Relaxed structures: Fd-3m PrMg2(111) on Im-3m W(100)

3 cells of PrMg2(111) on 10 of W(100), with [10-1] along [001]; the film is strained by +2.8% and −1.1% in the plane and −0.7% along its normal. The learned potential PET-MAD placed the film on the substrate, for up to three pairs of terminations. DFT then relaxed up to 6 Å on each side of the interface, with the rest of the substrate held and the rest of the film rigid, and the same atoms of each slab alone.

The interface (36 Mg, 18 Pr and 80 W atoms), relaxed in r2SCAN+rVV10:
134
Lattice="-6.3177 0 0 -3.1589 -15.7942 0 0 0 40.32" pbc="T T F"
W -7.891 -14.215 7.343
W -4.732 -14.215 7.343
W -7.891 -11.057 7.343
W -4.732 -11.057 7.343
W -7.891 -7.898 7.343
W -4.732 -7.898 7.343
W -4.732 -4.739 7.343
W -1.573 -4.739 7.343
W -4.732 -1.58 7.343
W -1.573 -1.58 7.343
W -6.315 -12.635 8.737
W -3.156 -12.635 8.737
W -6.315 -9.476 8.737
W -3.156 -9.476 8.737
W -6.315 -6.317 8.737
W -3.156 -6.317 8.737
W -6.315 -3.158 8.737
W -3.156 -3.158 8.737
W -6.315 0.001 8.737
W -3.156 0.001 8.737
W -7.897 -14.215 10.388
W -4.738 -14.215 10.388
W -7.897 -11.056 10.388
W -4.738 -11.056 10.388
W -4.738 -7.897 10.388
W -1.579 -7.897 10.388
W -4.738 -4.738 10.388
W -1.579 -4.738 10.388
W -4.738 -1.579 10.388
W -1.579 -1.579 10.388
W -6.318 -12.635 11.932
W -3.159 -12.635 11.932
W -6.318 -9.477 11.932
W -3.159 -9.477 11.932
W -6.318 -6.318 11.932
W -3.159 -6.318 11.932
W -6.318 -3.159 11.932
W -3.159 -3.159 11.932
W -3.159 0 11.932
W 0 0 11.932
W -7.897 -14.219 13.537
W -4.738 -14.216 13.54
W -7.897 -11.064 13.528
W -4.738 -11.066 13.523
W -4.738 -7.896 13.505
W -1.579 -7.895 13.508
W -4.738 -4.732 13.524
W -1.579 -4.729 13.521
W -4.739 -1.577 13.542
W -1.58 -1.577 13.541
W -6.316 -12.642 15.094
W -3.162 -12.641 15.095
W -6.317 -9.483 15.066
W -3.159 -9.482 15.067
W -6.315 -6.306 15.066
W -3.161 -6.306 15.066
W -6.319 -3.156 15.093
W -3.158 -3.156 15.093
W -3.155 0.001 15.108
W -0.004 0.001 15.108
W -4.738 -7.909 16.611
W -1.578 -7.871 16.625
W -7.898 -14.218 16.724
W -4.739 -14.194 16.719
W -7.898 -11.047 16.694
W -4.739 -11.032 16.7
W -4.738 -4.763 16.69
W -1.58 -4.742 16.697
W -4.739 -1.61 16.715
W -1.58 -1.579 16.736
W -6.304 -12.562 18.173
W -3.176 -12.562 18.174
W -6.451 -9.335 18.168
W -3.026 -9.327 18.17
W -6.239 -6.456 18.177
W -3.232 -6.453 18.176
W -6.278 -3.209 18.18
W -3.197 -3.208 18.181
W -3.15 -0.043 18.213
W -0.011 -0.042 18.213
Mg -4.739 -13.948 20.08
Pr -7.899 -14.363 20.245
Pr -4.743 -10.556 20.216
Pr -1.573 -4.687 20.188
Mg -4.741 -1.914 20.161
Mg -1.577 -7.864 20.278
Pr -1.584 -1.326 20.618
Pr -7.902 -11.169 20.709
Pr -4.74 -5.624 20.742
Mg -6.311 -8.645 22.961
Mg -3.165 -8.643 22.961
Mg -6.264 -13.848 23.09
Mg -3.209 -13.849 23.09
Mg -1.578 -6.066 23.149
Mg -6.292 -3.334 23.064
Mg -3.183 -3.335 23.062
Mg -4.735 -0.722 23.079
Mg -4.738 -11.299 23.306
Pr -7.891 -11.243 24.895
Pr -4.736 -5.971 24.87
Pr -1.573 -0.686 24.912
Mg -7.895 -14.729 25.571
Mg -4.736 -9.464 25.571
Mg -1.577 -4.199 25.571
Pr -4.737 -12.998 26.206
Pr -1.578 -7.733 26.206
Pr -4.737 -2.468 26.206
Mg -6.319 -15.605 28.063
Mg -3.154 -15.61 28.063
Mg -7.897 -12.974 28.064
Mg -6.313 -10.345 28.063
Mg -3.16 -10.34 28.063
Mg -4.738 -7.709 28.064
Mg -6.319 -5.075 28.063
Mg -3.154 -5.08 28.063
Mg -1.579 -2.444 28.064
Pr -4.743 -12.946 29.997
Pr -1.584 -7.681 29.997
Pr -4.743 -2.417 29.997
Mg -7.899 -11.231 30.538
Mg -4.741 -5.967 30.538
Mg -1.582 -0.702 30.538
Pr -7.909 -14.764 31.204
Pr -4.75 -9.499 31.204
Pr -1.592 -4.234 31.204
Mg -4.748 -14.752 32.976
Mg -6.34 -12.119 32.991
Mg -3.156 -12.118 32.988
Mg -7.906 -9.487 32.976
Mg -6.315 -6.854 32.988
Mg -3.182 -6.854 32.991
Mg -4.748 -4.222 32.976
Mg -6.34 -1.589 32.991
Mg -3.156 -1.589 32.988

The strained slab of Fd-3m PrMg2(111) alone (36 Mg and 18 Pr atoms), relaxed in r2SCAN+rVV10:
54
Lattice="-6.3177 0 0 -3.1589 -15.7942 0 0 0 25.92" pbc="T T F"
Pr -7.892 -14.826 6.545
Pr -4.734 -9.564 6.543
Pr -1.574 -4.297 6.544
Mg -4.737 -13.079 6.862
Mg -1.579 -7.813 6.861
Mg -4.737 -2.547 6.861
Pr -7.902 -11.297 7.643
Pr -4.743 -6.03 7.644
Pr -1.586 -0.768 7.643
Mg -6.316 -13.935 9.459
Mg -3.156 -13.935 9.456
Mg -4.736 -11.312 9.46
Mg -6.315 -8.669 9.456
Mg -3.159 -8.67 9.458
Mg -1.578 -6.047 9.461
Mg -6.317 -3.405 9.459
Mg -3.156 -3.405 9.456
Mg -4.737 -0.782 9.46
Pr -7.892 -11.289 11.355
Pr -4.734 -6.022 11.356
Pr -1.573 -0.759 11.355
Mg -7.895 -14.814 11.969
Mg -4.736 -9.549 11.969
Mg -1.578 -4.284 11.969
Pr -4.737 -13.083 12.604
Pr -1.578 -7.818 12.604
Pr -4.737 -2.553 12.604
Mg -6.319 -15.69 14.461
Mg -3.154 -15.695 14.46
Mg -7.897 -13.059 14.461
Mg -6.313 -10.43 14.46
Mg -3.16 -10.425 14.461
Mg -4.738 -7.794 14.461
Mg -6.319 -5.161 14.461
Mg -3.154 -5.166 14.46
Mg -1.579 -2.53 14.461
Pr -4.743 -13.031 16.394
Pr -1.584 -7.767 16.394
Pr -4.743 -2.502 16.394
Mg -7.9 -11.317 16.935
Mg -4.741 -6.052 16.935
Mg -1.582 -0.787 16.935
Pr -7.909 -14.849 17.602
Pr -4.751 -9.585 17.602
Pr -1.592 -4.32 17.602
Mg -4.748 -14.837 19.373
Mg -6.341 -12.204 19.388
Mg -3.156 -12.204 19.385
Mg -7.907 -9.572 19.373
Mg -6.315 -6.939 19.385
Mg -3.182 -6.939 19.388
Mg -4.748 -4.308 19.373
Mg -6.341 -1.675 19.388
Mg -3.156 -1.674 19.385

The interface (36 Mg, 18 Pr and 80 W atoms), relaxed in r2SCAN+rVV10:
134
Lattice="-6.3177 0 0 -3.1589 -15.7942 0 0 0 40.32" pbc="T T F"
W -7.891 -14.215 7.356
W -4.732 -14.215 7.356
W -7.891 -11.057 7.356
W -4.732 -11.057 7.356
W -7.891 -7.898 7.356
W -4.732 -7.898 7.356
W -4.732 -4.739 7.356
W -1.573 -4.739 7.356
W -4.732 -1.58 7.356
W -1.573 -1.58 7.356
W -6.315 -12.635 8.751
W -3.156 -12.635 8.751
W -6.315 -9.476 8.751
W -3.156 -9.476 8.751
W -6.315 -6.317 8.751
W -3.156 -6.317 8.751
W -6.315 -3.158 8.751
W -3.156 -3.158 8.751
W -6.315 0.001 8.751
W -3.156 0.001 8.751
W -7.897 -14.215 10.401
W -4.738 -14.215 10.401
W -7.897 -11.056 10.401
W -4.738 -11.056 10.401
W -4.738 -7.897 10.401
W -1.579 -7.897 10.401
W -4.738 -4.738 10.401
W -1.579 -4.738 10.401
W -4.738 -1.579 10.401
W -1.579 -1.579 10.401
W -6.318 -12.635 11.945
W -3.159 -12.635 11.945
W -6.318 -9.477 11.945
W -3.159 -9.477 11.945
W -6.318 -6.318 11.945
W -3.159 -6.318 11.945
W -6.318 -3.159 11.945
W -3.159 -3.159 11.945
W -3.159 0 11.945
W 0 0 11.945
W -7.897 -14.218 13.543
W -4.739 -14.216 13.541
W -7.897 -11.055 13.536
W -4.739 -11.056 13.536
W -7.896 -7.896 13.542
W -4.737 -7.895 13.545
W -1.579 -4.735 13.543
W -1.579 -1.581 13.544
W -4.738 -4.734 13.551
W -4.739 -1.582 13.552
W -6.32 -12.633 15.092
W -3.159 -12.63 15.089
W -6.316 -9.48 15.092
W -3.158 -9.479 15.093
W -6.312 -6.314 15.095
W -3.155 -6.315 15.096
W -6.322 -3.159 15.12
W -3.156 -3.158 15.118
W -3.159 -0.001 15.1
W 0 -0.002 15.096
W -7.899 -14.202 16.703
W -4.733 -14.198 16.691
W -4.749 -11.069 16.692
W -7.907 -11.041 16.692
W -7.883 -7.91 16.695
W -4.73 -7.912 16.703
W -1.58 -4.755 16.703
W -4.735 -4.733 16.732
W -4.741 -1.582 16.736
W -1.584 -1.56 16.707
W -6.309 -15.717 18.167
W -3.148 -15.726 18.164
W -6.362 -12.626 18.185
W -3.128 -12.593 18.177
W -6.272 -9.512 18.185
W -3.19 -9.49 18.186
W -6.284 -6.376 18.155
W -3.148 -6.384 18.165
W -6.428 -3.167 18.209
W -3.051 -3.158 18.223
Mg -4.769 -1.518 19.844
Mg -4.768 -4.815 19.893
Mg -4.661 -14.123 19.993
Mg -4.829 -11.157 20.009
Mg -7.964 -10.933 20.025
Mg -7.787 -7.977 19.965
Mg -1.541 -5.032 19.992
Mg -1.547 -1.28 20.021
Pr -7.78 -14.127 20.536
Pr -4.571 -7.968 20.586
Mg -3.01 -3.23 21.361
Pr -6.27 -3.103 22.192
Mg -3.522 -11.985 22.487
Mg -6.894 -6.489 22.494
Mg -3.493 -0.868 22.55
Pr -3.55 -15.478 23.146
Pr -6.737 -10.115 23.132
Pr -3.662 -5.215 23.511
Mg -6.765 -15.472 25.046
Mg -8.345 -12.838 25.045
Mg -5.181 -12.843 25.045
Mg -3.606 -10.207 25.046
Mg -5.186 -7.574 25.045
Mg -2.022 -7.579 25.045
Mg -6.765 -4.942 25.046
Mg -5.181 -2.314 25.045
Mg -2.027 -2.309 25.045
Pr -3.604 -15.451 26.902
Pr -6.763 -10.186 26.902
Pr -3.604 -4.921 26.902
Mg -6.763 -13.717 27.537
Mg -3.604 -8.452 27.537
Mg -6.763 -3.187 27.537
Pr -3.605 -11.986 28.172
Pr -6.763 -6.721 28.172
Pr -3.604 -1.456 28.172
Mg -8.347 -14.612 30.041
Mg -5.176 -14.61 30.035
Mg -6.758 -11.981 30.048
Mg -5.188 -9.347 30.041
Mg -2.017 -9.345 30.035
Mg -3.599 -6.716 30.048
Mg -5.176 -4.08 30.035
Mg -2.029 -4.082 30.041
Mg -0.44 -1.451 30.048
Pr -3.603 -11.948 31.889
Pr -6.762 -6.683 31.889
Pr -3.603 -1.419 31.889
Mg -3.609 -15.519 32.64
Mg -6.768 -10.254 32.64
Mg -3.609 -4.99 32.64
Pr -6.765 -13.832 32.96
Pr -3.607 -8.568 32.96
Pr -6.766 -3.303 32.96

The strained slab of Fd-3m PrMg2(111) alone (36 Mg and 18 Pr atoms), relaxed in r2SCAN+rVV10:
54
Lattice="-6.3177 0 0 -3.1589 -15.7942 0 0 0 25.92" pbc="T T F"
Mg -3.62 -13.632 6.522
Mg -8.378 -11.004 6.513
Mg -5.183 -11.007 6.515
Mg -6.779 -8.367 6.522
Mg -5.219 -5.739 6.513
Mg -2.024 -5.742 6.515
Mg -3.62 -3.102 6.522
Mg -5.183 -0.477 6.515
Mg -2.06 -0.474 6.513
Pr -6.778 -13.628 8.394
Pr -3.619 -8.364 8.394
Pr -6.778 -3.099 8.394
Mg -3.619 -11.89 8.979
Mg -6.777 -6.625 8.979
Mg -3.618 -1.36 8.979
Pr -3.621 -15.448 9.456
Pr -6.78 -10.184 9.456
Pr -3.621 -4.919 9.456
Mg -6.775 -15.394 11.467
Mg -8.356 -12.76 11.467
Mg -5.191 -12.766 11.466
Mg -3.616 -10.129 11.467
Mg -5.197 -7.496 11.467
Mg -2.032 -7.501 11.466
Mg -6.775 -4.865 11.467
Mg -5.191 -2.236 11.466
Mg -2.038 -2.231 11.467
Pr -3.614 -15.373 13.324
Pr -6.773 -10.108 13.324
Pr -3.614 -4.843 13.324
Mg -6.773 -13.639 13.958
Mg -3.614 -8.374 13.958
Mg -6.773 -3.11 13.958
Pr -3.615 -11.908 14.593
Pr -6.774 -6.643 14.593
Pr -3.615 -1.379 14.593
Mg -8.357 -14.534 16.462
Mg -5.187 -14.532 16.456
Mg -6.768 -11.903 16.47
Mg -5.198 -9.269 16.462
Mg -2.028 -9.267 16.456
Mg -3.609 -6.638 16.47
Mg -5.187 -4.003 16.456
Mg -2.039 -4.004 16.462
Mg -0.45 -1.373 16.47
Pr -3.614 -11.87 18.311
Pr -6.773 -6.605 18.311
Pr -3.614 -1.341 18.311
Mg -3.619 -15.441 19.061
Mg -6.778 -10.176 19.061
Mg -3.619 -4.912 19.061
Pr -6.776 -13.754 19.381
Pr -3.617 -8.49 19.381
Pr -6.776 -3.225 19.381
